Relaxed point defects in LiCs2Ge3As (R3m)

Each is one defect in a periodic cell, named by the atoms that it adds and removes. Nearby atoms may have rearranged, and its site needn't be the most stable one. Unless it was free, the lattice is the bulk crystal's, which may come from another functional.

One interstitial As atom (As9Cs16Ge24Li8, charge +3), relaxed in r2SCAN:
57
Lattice="-6.8685 -3.9655 -10.8011 0 -7.9311 10.8011 -6.8685 3.9655 10.8011" pbc="T T T"
As -6.832 -3.906 -9.341
Li -7.002 -3.865 -6.734
Ge -7.201 -6.413 -5.927
Ge -4.727 -2.949 -5.86
Ge -9.094 -2.542 -5.936
As -3.418 -2.184 -3.864
As -10.37 -1.833 -3.881
As -7.139 -7.761 -3.828
Cs -6.823 -3.939 -2.613
Li -10.25 -1.9 -1.268
Li -6.95 -7.869 -1.187
Li -3.41 -1.971 -1.245
Ge -4.694 -6.708 -0.697
Ge -6.837 -10.375 -0.567
Ge -3.412 -4.513 -0.581
Ge -12.428 -0.675 -0.576
Ge -1.206 -0.671 -0.59
Ge -8.1 -0.686 -0.508
Ge -5.578 -0.672 -0.539
Ge -9.054 -6.529 -0.412
Ge -10.315 -4.335 -0.407
Cs -6.752 -3.913 1.271
As -3.455 -6.128 1.36
As -6.838 0.04 1.513
As -10.357 -5.797 1.608
Cs -3.324 -1.246 2.349
Cs -10.341 -1.92 2.533
Cs -6.883 -8.025 2.609
Li -3.273 -6.433 3.848
Li -10.362 -5.804 4.143
Li -6.773 -0.028 4.086
As -3.773 -3.917 4.181
Ge -7.8 -4.561 4.747
Ge -12.802 -4.532 4.781
Ge -3.527 -8.716 4.853
Ge -10.324 -8.272 4.918
Ge -9.02 1.057 4.914
Ge -4.735 1.406 4.887
Ge -6.066 -2.756 4.967
Ge -5.502 -5.476 5.15
Ge -1.584 -4.863 5.218
Cs -10.275 -2.056 6.672
Cs -6.936 -8.22 6.847
As -6.524 -4.133 6.969
Cs -3.348 -1.595 7.004
Cs -10.283 -5.979 8.145
Cs -6.832 0.058 8.157
Cs -3.422 -5.963 8.307
Li -6.78 -3.942 9.608
Ge -9.002 -2.717 10.106
Ge -6.861 -6.431 10.265
Ge -4.72 -2.533 10.348
Cs -10.325 -5.988 12.083
Cs -3.529 -5.624 12.111
Cs -7.048 0.063 12.078
Cs -6.914 -4.003 13.427
Cs -6.951 -4.025 17.541

One interstitial As atom (As9Cs16Ge24Li8, charge -1), loosely relaxed in r2SCAN:
57
Lattice="-6.8685 -3.9655 -10.8011 0 -7.9311 10.8011 -6.8685 3.9655 10.8011" pbc="T T T"
As -6.928 -4.009 -9.259
Li -6.843 -4.074 -6.632
Ge -6.764 -6.648 -6.02
Ge -9.015 -2.745 -5.981
Ge -4.735 -2.691 -5.958
As -10.274 -2.064 -3.919
As -3.471 -1.954 -3.928
As -6.618 -7.685 -3.664
Cs -6.887 -4.012 -2.737
Li -10.368 -1.963 -1.296
Li -3.476 -1.962 -1.31
Li -6.862 -7.925 -1.138
Ge -10.265 -4.475 -0.588
Ge -3.539 -4.458 -0.574
Ge -8.238 -0.654 -0.59
Ge -5.714 -0.687 -0.593
Ge -6.919 -10.402 -0.456
Ge -9.042 -6.678 -0.478
Ge -4.768 -6.658 -0.518
Ge -12.497 -0.674 -0.502
Ge -1.3 -0.681 -0.526
Cs -6.909 -3.981 1.336
As -10.406 -5.883 1.495
As -3.468 -5.812 1.527
As -6.991 0.006 1.467
Cs -3.713 -1.541 2.413
Cs -6.859 -7.921 2.711
Cs -10.386 -2.025 2.684
As -1.892 -3.839 3.836
Li -6.923 0.025 4.11
Li -10.257 -5.967 4.175
Li -3.354 -5.802 4.235
Ge -8.13 -4.685 4.805
Ge -4.675 1.235 4.837
Ge -9.075 1.317 4.819
Ge -10.295 -8.474 4.888
Ge -3.513 -8.393 4.851
Ge -6.866 -2.505 4.883
Ge -5.611 -4.691 5.025
Ge -12.306 -4.81 5.205
Ge -1.01 -5.337 5.572
Cs -3.409 -2.083 6.591
Cs -6.978 -7.924 6.704
Cs -10.31 -1.916 6.681
As -7.08 -3.952 6.938
Cs -6.851 -0.152 7.976
Cs -3.498 -5.995 8.186
Cs -10.365 -5.855 8.158
Li -6.925 -3.889 9.56
Ge -4.691 -2.67 10.2
Ge -6.965 -6.408 10.267
Ge -9.119 -2.682 10.291
Cs -6.886 0.055 11.803
Cs -10.38 -5.898 12.125
Cs -3.626 -5.771 12.122
Cs -7.024 -3.618 13.57
Cs -6.808 -4.327 17.662

One interstitial As atom (As9Cs16Ge24Li8, charge -3), loosely relaxed in r2SCAN:
57
Lattice="-6.8685 -3.9655 -10.8011 0 -7.9311 10.8011 -6.8685 3.9655 10.8011" pbc="T T T"
As -6.897 -3.966 -9.336
Li -6.832 -3.904 -6.722
Ge -6.779 -6.464 -6.062
Ge -4.645 -2.64 -5.978
Ge -8.954 -2.49 -6.005
As -6.775 -7.864 -3.969
As -3.345 -1.995 -3.951
As -10.254 -1.841 -3.953
Cs -6.744 -3.824 -2.827
Li -6.78 -7.804 -1.3
Li -10.281 -2.05 -1.307
Li -3.426 -2.123 -1.317
Ge -5.569 -0.707 -0.684
Ge -6.918 -10.427 -0.57
Ge -9.07 -6.72 -0.626
Ge -10.379 -4.558 -0.62
Ge -3.234 -4.643 -0.57
Ge -12.502 -0.746 -0.565
Ge -1.304 -0.731 -0.552
Ge -4.447 -6.835 -0.508
Ge -8.108 -0.791 -0.545
Cs -6.91 -4.093 0.982
As -10.1 -5.868 1.504
As -6.72 -0.558 1.537
As -3.77 -5.72 1.623
Cs -3.489 -2.158 2.58
Cs -10.105 -2.111 2.634
Cs -6.838 -7.656 2.692
Li -3.397 -5.872 4.098
Li -10.067 -5.756 4.06
Li -6.738 0.017 4.072
Ge -8.013 -4.503 4.603
Ge -10.303 -8.274 4.819
Ge -12.384 -4.696 4.804
Ge -1.189 -4.671 4.832
Ge -6.648 -2.45 4.761
Ge -8.981 1.276 4.774
Ge -4.623 1.397 4.8
Ge -3.387 -8.396 4.853
Ge -5.535 -4.644 4.894
Cs -3.131 -1.723 6.545
Cs -10.338 -1.956 6.61
Cs -7.037 -7.471 6.804
As -5.919 -3.366 7.211
Cs -10.65 -6.079 8.04
Cs -3.399 -5.87 8.014
As -8.039 -4.118 8.019
Cs -6.929 -0.13 8.062
Ge -4.723 -2.773 9.973
Li -6.672 -4.218 10.078
Ge -8.779 -2.892 10.231
Ge -6.938 -6.576 10.671
Cs -6.84 -0.131 12.047
Cs -10.367 -5.932 12.11
Cs -3.497 -5.88 12.078
Cs -6.881 -3.826 13.553
Cs -6.963 -4.036 17.505

One interstitial As atom (As9Cs16Ge24Li8, charge +2, atomic moments summing to 0.5 μB), loosely relaxed in r2SCAN:
57
Lattice="-6.8685 -3.9655 -10.8011 0 -7.9311 10.8011 -6.8685 3.9655 10.8011" pbc="T T T"
As -6.826 -3.906 -9.331
Li -6.987 -3.861 -6.718
Ge -7.183 -6.431 -5.943
Ge -4.68 -2.967 -5.901
Ge -9.085 -2.536 -5.936
As -3.403 -2.196 -3.882
As -10.357 -1.837 -3.888
As -7.095 -7.738 -3.83
Cs -6.817 -3.955 -2.626
Li -3.398 -1.983 -1.258
Li -10.259 -1.897 -1.276
Li -6.929 -7.864 -1.19
Ge -4.676 -6.716 -0.72
Ge -6.855 -10.371 -0.566
Ge -3.416 -4.518 -0.594
Ge -12.434 -0.661 -0.572
Ge -1.22 -0.657 -0.572
Ge -8.097 -0.686 -0.514
Ge -5.573 -0.68 -0.538
Ge -9.04 -6.529 -0.422
Ge -10.315 -4.341 -0.43
Cs -6.715 -3.922 1.284
As -3.454 -6.078 1.358
As -6.84 0.028 1.513
As -10.347 -5.797 1.595
Cs -3.342 -1.229 2.365
Cs -10.332 -1.931 2.536
Cs -6.874 -7.991 2.637
Li -3.306 -6.415 3.858
Li -10.328 -5.799 4.146
Li -6.752 -0.05 4.105
As -3.761 -3.919 4.211
Ge -12.787 -4.552 4.79
Ge -7.834 -4.549 4.755
Ge -3.459 -8.72 4.86
Ge -10.349 -8.276 4.908
Ge -9.013 1.013 4.877
Ge -4.731 1.418 4.87
Ge -6.142 -2.714 4.978
Ge -5.52 -5.438 5.221
Ge -1.576 -4.89 5.251
Cs -10.291 -2.073 6.669
Cs -6.927 -8.229 6.83
As -6.65 -4.072 6.984
Cs -3.362 -1.581 6.998
Cs -10.288 -5.981 8.129
Cs -6.845 0.029 8.144
Cs -3.439 -5.971 8.304
Li -6.785 -3.928 9.615
Ge -9.02 -2.758 10.112
Ge -6.852 -6.432 10.273
Ge -4.705 -2.545 10.336
Cs -10.333 -5.961 12.082
Cs -3.51 -5.626 12.107
Cs -7.085 0.056 12.072
Cs -6.913 -4.002 13.437
Cs -6.966 -4.054 17.539

One interstitial As atom (As9Cs16Ge24Li8, charge -2, atomic moments summing to 0.4 μB), loosely relaxed in r2SCAN:
57
Lattice="-6.8685 -3.9655 -10.8011 0 -7.9311 10.8011 -6.8685 3.9655 10.8011" pbc="T T T"
As -6.889 -3.996 -9.324
Li -6.825 -3.911 -6.703
Ge -6.791 -6.462 -6.053
Ge -4.665 -2.605 -5.982
Ge -8.943 -2.511 -6.005
As -6.806 -7.886 -3.973
As -3.377 -1.931 -3.955
As -10.229 -1.837 -3.95
Cs -6.766 -3.831 -2.729
Li -6.802 -7.866 -1.299
Li -3.418 -2.093 -1.323
Li -10.282 -2.034 -1.298
Ge -6.906 -10.453 -0.556
Ge -4.534 -6.795 -0.552
Ge -9.029 -6.706 -0.591
Ge -3.29 -4.612 -0.596
Ge -10.344 -4.538 -0.587
Ge -12.49 -0.764 -0.556
Ge -5.566 -0.754 -0.62
Ge -1.287 -0.754 -0.551
Ge -8.106 -0.8 -0.525
Cs -6.867 -4.103 1.185
As -10.171 -5.92 1.502
As -3.596 -5.843 1.552
As -6.754 -0.442 1.559
Cs -3.46 -2.134 2.595
Cs -6.821 -7.726 2.714
Cs -10.156 -2.058 2.658
Li -3.411 -5.865 4.059
Li -10.077 -5.748 4.064
Li -6.743 0.065 4.103
Ge -3.379 -8.377 4.821
Ge -10.262 -8.278 4.818
Ge -12.402 -4.697 4.801
Ge -1.204 -4.667 4.809
Ge -6.549 -2.41 4.779
Ge -9 1.289 4.79
Ge -4.608 1.407 4.807
Ge -5.547 -4.687 4.859
Ge -8.073 -4.422 4.93
Cs -10.465 -1.848 6.63
Cs -3.095 -1.702 6.599
Cs -6.967 -7.6 6.814
As -5.875 -3.398 7.098
As -8.072 -4.138 7.731
Cs -3.362 -5.878 8.019
Cs -6.925 -0.15 8.045
Cs -10.648 -6.106 8.078
Li -6.721 -4.206 9.838
Ge -8.88 -2.872 10.134
Ge -4.683 -2.768 10.14
Ge -6.908 -6.572 10.584
Cs -6.882 -0.107 12.027
Cs -10.343 -5.923 12.084
Cs -3.483 -5.937 12.076
Cs -6.866 -3.845 13.462
Cs -6.941 -4.029 17.472

Cs in place of one Ge atom (As8Cs17Ge23Li8, charge +1), relaxed in r2SCAN:
56
Lattice="-6.8685 -3.9655 -10.8011 0 -7.9311 10.8011 -6.8685 3.9655 10.8011" pbc="T T T"
As -6.813 -3.992 -9.312
Li -6.909 -3.945 -6.68
Ge -6.844 -6.473 -5.976
Ge -9.226 -2.801 -6.032
Ge -5.05 -2.359 -5.771
As -6.876 -7.921 -3.926
As -10.283 -1.998 -3.911
As -3.478 -1.977 -3.83
Cs -6.864 -3.85 -2.727
Li -6.853 -7.932 -1.275
Li -10.279 -1.97 -1.276
Li -3.483 -1.935 -1.313
Ge -10.289 -4.497 -0.577
Ge -12.454 -0.725 -0.583
Ge -6.895 -10.44 -0.53
Ge -9.022 -6.692 -0.546
Ge -4.704 -6.639 -0.534
Ge -3.434 -4.467 -0.548
Ge -1.239 -0.75 -0.537
Ge -8.115 -0.727 -0.465
Ge -5.594 -0.742 -0.502
Cs -6.89 -3.982 1.279
As -3.415 -5.957 1.49
As -10.296 -5.945 1.483
As -6.865 -0.015 1.574
Cs -3.111 -2.161 2.491
Cs -10.401 -2.171 2.56
Cs -6.933 -7.895 2.708
Li -5.687 -0.707 3.789
Li -10.283 -5.944 4.12
Li -3.462 -5.883 4.118
Cs -8.431 0.954 4.376
Ge -10.301 -8.453 4.847
Ge -1.235 -4.695 4.828
Ge -5.61 -4.416 4.771
Ge -12.448 -4.703 4.858
Ge -8.102 -4.716 4.86
Ge -3.877 -8.304 5.006
Ge -7.197 -2.39 5.002
Ge -4.911 1.429 4.986
Cs -3.411 -2.02 6.727
Cs -10.497 -1.995 6.785
Cs -7.154 -7.795 6.871
As -6.843 -3.967 6.899
Cs -10.364 -5.916 8.046
Cs -3.537 -6.042 8.068
Cs -6.86 -0.006 8.14
Li -6.871 -3.968 9.534
Ge -9.04 -2.702 10.23
Ge -4.675 -2.717 10.238
Ge -6.849 -6.47 10.347
Cs -10.461 -5.866 11.972
Cs -6.844 -0.052 12.031
Cs -3.454 -5.983 12.077
Cs -6.751 -3.788 13.36
Cs -6.965 -3.837 17.58

Cs in place of one Ge atom (As8Cs17Ge23Li8, charge +3), loosely relaxed in r2SCAN:
56
Lattice="-6.8685 -3.9655 -10.8011 0 -7.9311 10.8011 -6.8685 3.9655 10.8011" pbc="T T T"
As -6.832 -4.028 -9.36
Li -6.987 -4.068 -6.78
Ge -6.782 -6.51 -5.989
Ge -9.042 -2.699 -5.95
Ge -5.278 -2.343 -5.763
As -6.845 -7.943 -3.937
As -10.301 -2.026 -3.908
As -4.141 -1.594 -3.801
Cs -6.965 -4.01 -2.663
Li -6.834 -7.945 -1.3
Li -10.261 -1.985 -1.28
Li -3.477 -1.942 -1.221
Ge -6.885 -10.452 -0.554
Ge -8.991 -6.698 -0.572
Ge -4.694 -6.639 -0.553
Ge -10.249 -4.511 -0.588
Ge -3.409 -4.483 -0.624
Ge -1.212 -0.767 -0.623
Ge -12.426 -0.734 -0.601
Ge -8.135 -0.717 -0.463
Ge -5.618 -0.687 -0.368
Cs -6.843 -3.98 1.289
As -3.396 -5.919 1.446
As -10.261 -5.962 1.465
As -7.047 0.09 1.62
Cs -7.028 -7.845 2.55
Cs -10.364 -2.225 2.493
Cs -3.092 -2.166 2.499
Li -5.734 -0.634 3.668
Li -3.383 -5.785 4.024
Li -10.259 -5.951 4.098
Cs -8.489 0.904 4.688
Ge -12.403 -4.733 4.847
Ge -1.178 -4.732 4.814
Ge -10.294 -8.437 4.863
Ge -8.128 -4.69 4.886
Ge -5.61 -4.732 4.882
Ge -6.95 -2.504 4.882
Ge -4.769 1.371 4.884
Ge -4.02 -8.138 5.046
Cs -3.365 -2.056 6.649
Cs -10.422 -2.171 6.777
As -6.825 -3.941 6.912
Cs -7.393 -7.662 6.957
Cs -10.407 -5.892 8.143
Cs -3.444 -5.861 8.15
Cs -6.648 -0.12 8.205
Li -6.848 -3.96 9.541
Ge -9.022 -2.719 10.214
Ge -4.637 -2.733 10.224
Ge -6.884 -6.435 10.362
Cs -10.493 -5.847 12.007
Cs -6.833 -0.065 12.043
Cs -3.416 -5.995 12.086
Cs -6.686 -3.808 13.313
Cs -6.798 -3.799 17.571

Cs in place of one Ge atom (As8Cs17Ge23Li8, charge -1), relaxed in r2SCAN:
56
Lattice="-6.8685 -3.9655 -10.8011 0 -7.9311 10.8011 -6.8685 3.9655 10.8011" pbc="T T T"
As -6.834 -4.006 -9.311
Li -6.881 -3.87 -6.631
Ge -9.318 -2.865 -6.059
Ge -6.917 -6.442 -5.967
Ge -4.873 -2.549 -5.92
As -6.934 -7.887 -3.909
As -10.129 -1.964 -3.866
As -3.504 -1.902 -3.925
Cs -6.861 -3.753 -2.784
Li -3.432 -1.961 -1.439
Li -6.87 -7.924 -1.261
Li -10.249 -1.964 -1.241
Ge -12.449 -0.718 -0.58
Ge -1.237 -0.747 -0.552
Ge -6.889 -10.439 -0.526
Ge -9.049 -6.679 -0.505
Ge -4.728 -6.635 -0.495
Ge -10.329 -4.486 -0.518
Ge -3.451 -4.468 -0.532
Ge -5.535 -0.778 -0.546
Ge -8.064 -0.773 -0.427
Cs -6.936 -3.98 1.286
As -10.32 -5.944 1.532
As -3.407 -5.945 1.514
As -6.698 -0.084 1.587
Cs -3.149 -2.116 2.451
Cs -10.404 -2.028 2.669
Cs -6.894 -7.922 2.862
Li -5.708 -0.784 3.981
Li -10.294 -5.951 4.175
Li -3.519 -5.917 4.161
Cs -8.344 0.987 4.265
Ge -5.617 -4.189 4.721
Ge -1.297 -4.674 4.842
Ge -10.35 -8.495 4.857
Ge -3.679 -8.309 4.88
Ge -12.498 -4.67 4.881
Ge -8.072 -4.722 4.862
Ge -7.427 -2.327 5.241
Ge -5.006 1.434 5.22
Cs -6.849 -7.953 6.764
Cs -3.421 -1.988 6.792
Cs -10.68 -1.872 6.817
As -6.802 -4.072 6.922
Cs -10.225 -5.992 8.038
Cs -3.613 -6.047 8.008
Cs -6.943 0.018 8.169
Li -6.882 -3.997 9.557
Ge -9.068 -2.714 10.236
Ge -4.703 -2.714 10.287
Ge -6.813 -6.516 10.358
Cs -3.449 -5.979 12.085
Cs -10.489 -5.863 12.079
Cs -6.854 -0.054 12.076
Cs -6.823 -3.859 13.432
Cs -7.116 -3.795 17.567

Cs in place of one Ge atom (As8Cs17Ge23Li8, charge +2, atomic moments summing to 0.4 μB), relaxed in r2SCAN:
56
Lattice="-6.8685 -3.9655 -10.8011 0 -7.9311 10.8011 -6.8685 3.9655 10.8011" pbc="T T T"
As -6.828 -4.033 -9.338
Li -6.956 -4.01 -6.735
Ge -6.801 -6.492 -5.979
Ge -9.176 -2.768 -6.013
Ge -5.158 -2.34 -5.816
As -6.85 -7.935 -3.932
As -10.308 -2.02 -3.917
As -3.922 -1.671 -3.805
Cs -6.928 -3.928 -2.7
Li -6.828 -7.954 -1.292
Li -10.266 -1.985 -1.289
Li -3.475 -1.942 -1.249
Ge -8.991 -6.704 -0.569
Ge -10.251 -4.513 -0.587
Ge -3.411 -4.479 -0.599
Ge -1.22 -0.772 -0.592
Ge -12.435 -0.745 -0.589
Ge -6.882 -10.46 -0.538
Ge -4.692 -6.643 -0.549
Ge -8.139 -0.71 -0.482
Ge -5.627 -0.7 -0.344
Cs -6.862 -3.984 1.284
As -10.261 -5.962 1.467
As -3.406 -5.929 1.461
As -7.075 0.103 1.621
Cs -10.368 -2.194 2.514
Cs -3.099 -2.177 2.515
Cs -7.013 -7.862 2.608
Li -5.731 -0.627 3.66
Li -10.265 -5.951 4.11
Li -3.407 -5.824 4.059
Cs -8.431 0.887 4.724
Ge -12.416 -4.72 4.848
Ge -1.195 -4.714 4.82
Ge -5.614 -4.592 4.826
Ge -10.305 -8.446 4.856
Ge -8.122 -4.684 4.871
Ge -7.032 -2.439 4.914
Ge -4.87 1.407 4.929
Ge -3.948 -8.227 4.969
Cs -3.386 -2.042 6.666
Cs -10.436 -2.136 6.783
Cs -7.268 -7.732 6.88
As -6.839 -3.936 6.9
Cs -10.364 -5.924 8.125
Cs -3.495 -5.922 8.114
Cs -6.689 -0.097 8.21
Li -6.852 -3.961 9.531
Ge -9.023 -2.713 10.226
Ge -4.639 -2.734 10.226
Ge -6.885 -6.444 10.343
Cs -10.484 -5.856 12.011
Cs -3.429 -5.993 12.08
Cs -6.828 -0.068 12.054
Cs -6.709 -3.818 13.328
Cs -6.845 -3.795 17.582

Cs in place of one As atom (As7Cs17Ge24Li8, charge +2), relaxed in r2SCAN:
56
Lattice="-6.8685 -3.9655 -10.8011 0 -7.9311 10.8011 -6.8685 3.9655 10.8011" pbc="T T T"
Cs -6.855 -4.127 -8.378
Ge -9.037 -2.714 -5.987
Ge -4.702 -2.708 -5.979
Ge -6.866 -6.461 -5.776
Li -6.861 -3.926 -5.387
As -10.329 -1.955 -3.955
As -3.398 -1.98 -3.951
As -6.858 -8.13 -3.902
Cs -6.862 -3.978 -2.339
Li -6.852 -7.904 -1.286
Li -10.254 -2.012 -1.315
Li -3.446 -2.007 -1.32
Ge -1.203 -0.705 -0.957
Ge -6.864 -10.501 -0.882
Ge -12.512 -0.714 -0.934
Ge -9.028 -6.688 -0.534
Ge -4.694 -6.672 -0.507
Ge -10.307 -4.492 -0.525
Ge -3.428 -4.485 -0.496
Ge -5.591 -0.753 -0.519
Ge -8.123 -0.746 -0.51
Cs -6.912 -4.019 1.412
As -10.303 -5.97 1.502
As -3.411 -5.978 1.515
As -6.859 -0.003 1.509
Cs -6.873 -7.733 2.744
Cs -10.073 -2.117 2.742
Cs -3.672 -2.117 2.738
Li -10.276 -5.941 4.108
Li -3.415 -5.948 4.12
Li -6.852 -0.023 4.124
Ge -10.289 -8.452 4.797
Ge -3.455 -8.468 4.804
Ge -12.442 -4.658 4.806
Ge -1.252 -4.654 4.803
Ge -9.054 1.208 4.805
Ge -4.682 1.244 4.814
Ge -8.117 -4.704 4.907
Ge -5.588 -4.717 4.897
Ge -6.864 -2.519 4.9
Cs -6.918 -7.959 6.741
Cs -3.476 -1.983 6.742
Cs -10.34 -1.999 6.753
As -6.853 -3.983 6.927
Cs -3.473 -5.952 8.003
Cs -10.288 -5.943 7.998
Cs -6.891 -0.035 8.013
Li -6.857 -3.977 9.533
Ge -6.864 -6.5 10.238
Ge -9.042 -2.715 10.234
Ge -4.677 -2.713 10.244
Cs -10.177 -5.883 12.011
Cs -3.618 -5.878 12.016
Cs -6.887 -0.229 12.05
Cs -6.874 -4.002 13.348
Cs -6.914 -3.983 17.091

Cs in place of one As atom (As7Cs17Ge24Li8, charge -2), relaxed in r2SCAN:
56
Lattice="-6.8685 -3.9655 -10.8011 0 -7.9311 10.8011 -6.8685 3.9655 10.8011" pbc="T T T"
Cs -6.749 -3.776 -8.517
Ge -6.933 -6.482 -6.153
Ge -9.024 -2.763 -6.036
Ge -4.749 -2.729 -5.973
Li -6.877 -4.02 -5.583
As -6.879 -7.936 -3.964
As -10.389 -1.965 -3.904
As -3.324 -1.936 -3.838
Cs -6.876 -3.926 -2.434
Li -10.364 -1.933 -1.263
Li -6.837 -8.027 -1.245
Li -3.302 -1.922 -1.244
Ge -6.841 -10.448 -0.868
Ge -12.442 -0.707 -0.76
Ge -9.001 -6.689 -0.588
Ge -4.712 -6.659 -0.558
Ge -10.284 -4.477 -0.578
Ge -8.123 -0.733 -0.562
Ge -1.242 -0.719 -0.647
Ge -3.458 -4.457 -0.527
Ge -5.574 -0.745 -0.544
Cs -6.902 -3.958 1.381
As -3.453 -5.958 1.492
As -10.239 -5.931 1.476
As -6.874 -0.011 1.483
Cs -6.867 -7.817 2.644
Cs -10.258 -2.035 2.616
Cs -3.498 -2.011 2.661
Li -10.303 -5.962 4.107
Li -3.416 -5.982 4.121
Li -6.877 0.026 4.117
Ge -10.248 -8.485 4.831
Ge -12.461 -4.651 4.798
Ge -1.251 -4.714 4.808
Ge -4.668 1.244 4.816
Ge -3.492 -8.488 4.872
Ge -8.138 -4.696 4.883
Ge -5.605 -4.707 4.854
Ge -6.888 -2.503 4.864
Ge -9.097 1.209 4.858
Cs -6.918 -7.983 6.704
Cs -10.386 -1.976 6.7
Cs -3.46 -1.986 6.69
As -6.84 -3.958 6.903
Cs -10.497 -6.054 8.029
Cs -3.229 -6.067 8.048
Cs -6.874 0.235 8.052
Li -6.848 -3.948 9.531
Ge -6.855 -6.487 10.232
Ge -9.052 -2.687 10.23
Ge -4.657 -2.701 10.244
Cs -3.469 -5.951 11.989
Cs -10.322 -5.947 12.004
Cs -6.908 -0.021 11.958
Cs -6.886 -3.973 13.484
Cs -6.904 -3.988 17.401

Cs in place of one As atom (As7Cs17Ge24Li8, charge +1, atomic moments summing to 0.4 μB), relaxed in r2SCAN:
56
Lattice="-6.8685 -3.9655 -10.8011 0 -7.9311 10.8011 -6.8685 3.9655 10.8011" pbc="T T T"
Cs -6.811 -4.1 -8.402
Ge -9.023 -2.735 -6.017
Ge -4.705 -2.723 -5.961
Ge -6.865 -6.473 -5.817
Li -6.864 -3.947 -5.435
As -10.299 -1.984 -3.966
As -6.858 -8.105 -3.918
As -3.398 -1.968 -3.939
Cs -6.864 -3.975 -2.362
Li -6.851 -7.957 -1.285
Li -10.308 -1.981 -1.314
Li -3.405 -1.983 -1.298
Ge -6.889 -10.522 -0.848
Ge -12.452 -0.693 -0.774
Ge -1.288 -0.65 -0.767
Ge -9.023 -6.696 -0.547
Ge -4.699 -6.682 -0.518
Ge -10.294 -4.491 -0.545
Ge -3.443 -4.491 -0.52
Ge -8.127 -0.753 -0.537
Ge -5.593 -0.757 -0.54
Cs -6.914 -4.005 1.407
As -10.292 -5.961 1.49
As -3.419 -5.973 1.504
As -6.868 -0.018 1.492
Cs -6.874 -7.757 2.712
Cs -10.123 -2.087 2.68
Cs -3.622 -2.081 2.683
Li -10.276 -5.953 4.103
Li -3.418 -5.955 4.114
Li -6.854 -0.015 4.113
Ge -10.276 -8.47 4.793
Ge -3.457 -8.476 4.803
Ge -12.444 -4.673 4.8
Ge -1.25 -4.672 4.798
Ge -9.056 1.207 4.816
Ge -4.669 1.233 4.806
Ge -8.121 -4.701 4.899
Ge -5.591 -4.713 4.884
Ge -6.867 -2.514 4.891
Cs -6.918 -7.966 6.725
Cs -10.332 -2.005 6.737
Cs -3.478 -1.993 6.721
As -6.853 -3.981 6.918
Cs -10.353 -5.997 8.02
Cs -3.425 -5.987 8.016
Cs -6.878 0.095 8.043
Li -6.857 -3.975 9.53
Ge -6.87 -6.504 10.231
Ge -9.046 -2.72 10.232
Ge -4.675 -2.71 10.242
Cs -10.208 -5.919 12.006
Cs -3.598 -5.903 12.005
Cs -6.896 -0.154 12.019
Cs -6.878 -3.984 13.4
Cs -6.895 -4.011 17.23

Cs in place of one As atom (As7Cs17Ge24Li8, charge -1, atomic moments summing to 0.3 μB), relaxed in r2SCAN:
56
Lattice="-6.8685 -3.9655 -10.8011 0 -7.9311 10.8011 -6.8685 3.9655 10.8011" pbc="T T T"
Cs -6.73 -3.789 -8.479
Ge -6.917 -6.489 -6.105
Ge -9.022 -2.759 -6.038
Ge -4.737 -2.736 -5.9
Li -6.888 -4.019 -5.549
As -6.865 -7.909 -3.986
As -10.371 -1.964 -3.918
As -3.345 -1.929 -3.871
Cs -6.878 -3.922 -2.413
Li -6.841 -8.023 -1.288
Li -10.352 -1.939 -1.286
Li -3.331 -1.928 -1.264
Ge -6.877 -10.497 -0.872
Ge -12.429 -0.729 -0.736
Ge -8.999 -6.682 -0.582
Ge -10.286 -4.475 -0.576
Ge -8.128 -0.732 -0.555
Ge -1.26 -0.694 -0.644
Ge -4.711 -6.663 -0.543
Ge -3.454 -4.466 -0.537
Ge -5.583 -0.737 -0.548
Cs -6.907 -3.955 1.381
As -3.439 -5.955 1.489
As -10.252 -5.939 1.47
As -6.874 -0.003 1.482
Cs -10.231 -2.042 2.613
Cs -3.524 -2.01 2.643
Cs -6.884 -7.776 2.667
Li -10.289 -5.965 4.099
Li -3.428 -5.974 4.114
Li -6.869 0.021 4.112
Ge -10.251 -8.484 4.82
Ge -3.488 -8.487 4.837
Ge -12.456 -4.672 4.789
Ge -1.253 -4.719 4.81
Ge -9.086 1.208 4.848
Ge -4.665 1.241 4.815
Ge -8.135 -4.69 4.885
Ge -5.6 -4.7 4.863
Ge -6.88 -2.499 4.872
Cs -6.93 -7.977 6.709
Cs -10.361 -1.994 6.706
Cs -3.47 -1.978 6.687
As -6.851 -3.967 6.903
Cs -10.464 -6.06 8.037
Cs -3.299 -6.04 8.044
Cs -6.858 0.228 8.056
Li -6.85 -3.951 9.528
Ge -6.866 -6.483 10.226
Ge -9.052 -2.697 10.227
Ge -4.655 -2.703 10.239
Cs -10.276 -5.937 12.002
Cs -3.511 -5.932 11.997
Cs -6.903 -0.031 11.969
Cs -6.875 -3.97 13.46
Cs -6.888 -3.997 17.384
